Relaxed crystal structures

Bi25O24Cl27 (Cm), relaxed in r2SCAN+rVV10:
{"group": "Cm", "cell": {"a": 7.767, "b": 7.764, "c": 49.962, "beta": 91.23}, "sites": [["Bi", "2a", 0, 0, 0], ["Cl", "4b", 0.201, 0.2429, 0.0143], ["Cl", "2a", 0.0931, 0, 0.9535], ["Cl", "2a", 0.9522, 0, 0.0618], ["Cl", "2a", 0.455, 0, 0.063], ["Bi", "4b", 0.2068, 0.25, 0.0893], ["O", "2a", 0.2095, 0, 0.1143], ["O", "2a", 0.7117, 0, 0.1143], ["O", "4b", 0.9606, 0.249, 0.1143], ["Bi", "2a", 0.9641, 0, 0.1398], ["Bi", "2a", 0.4639, 0, 0.1394], ["Cl", "4b", 0.2178, 0.25, 0.166], ["Cl", "2a", 0.9739, 0, 0.2102], ["Cl", "2a", 0.4739, 0, 0.2102], ["Bi", "4b", 0.2276, 0.25, 0.2372], ["O", "2a", 0.2311, 0, 0.2622], ["O", "2a", 0.7311, 0, 0.2622], ["O", "4b", 0.9811, 0.25, 0.2622], ["Bi", "2a", 0.9846, 0, 0.2875], ["Bi", "2a", 0.4846, 0, 0.2875], ["Cl", "4b", 0.2382, 0.25, 0.3139], ["Cl", "2a", 0.9943, 0, 0.3581], ["Cl", "2a", 0.4943, 0, 0.3581], ["Bi", "4b", 0.248, 0.25, 0.3851], ["O", "2a", 0.2515, 0, 0.4101], ["O", "2a", 0.7515, 0, 0.4101], ["O", "4b", 1.0015, 0.25, 0.4101], ["Bi", "2a", 1.005, 0, 0.4353], ["Bi", "2a", 0.505, 0, 0.4353], ["Cl", "4b", 0.2586, 0.25, 0.4618], ["Cl", "2a", 0.0147, 0, 0.5059], ["Cl", "2a", 0.5147, 0, 0.5059], ["Bi", "4b", 0.2684, 0.25, 0.5329], ["O", "2a", 0.2719, 0, 0.558], ["O", "2a", 0.7719, 0, 0.558], ["O", "4b", 0.0219, 0.25, 0.558], ["Bi", "2a", 0.0254, 0, 0.5832], ["Bi", "2a", 0.5254, 0, 0.5832], ["Cl", "4b", 0.279, 0.25, 0.6097], ["Cl", "2a", 0.0351, 0, 0.6538], ["Cl", "2a", 0.5351, 0, 0.6538], ["Bi", "4b", 0.2888, 0.25, 0.6808], ["O", "2a", 0.2922, 0, 0.7058], ["O", "2a", 0.7922, 0, 0.7058], ["O", "4b", 0.0422, 0.25, 0.7058], ["Bi", "2a", 0.0458, 0, 0.7311], ["Bi", "2a", 0.5458, 0, 0.7311], ["Cl", "4b", 0.2994, 0.25, 0.7576], ["Cl", "2a", 0.0555, 0, 0.8017], ["Cl", "2a", 0.5555, 0, 0.8017], ["Bi", "4b", 0.3091, 0.2499, 0.8287], ["O", "2a", 0.3126, 0, 0.8537], ["O", "2a", 0.8126, 0, 0.8537], ["O", "4b", 0.0626, 0.25, 0.8537], ["Bi", "2a", 0.0658, 0, 0.8791], ["Bi", "2a", 0.566, 0, 0.8788], ["Cl", "4b", 0.3202, 0.2505, 0.906]]}
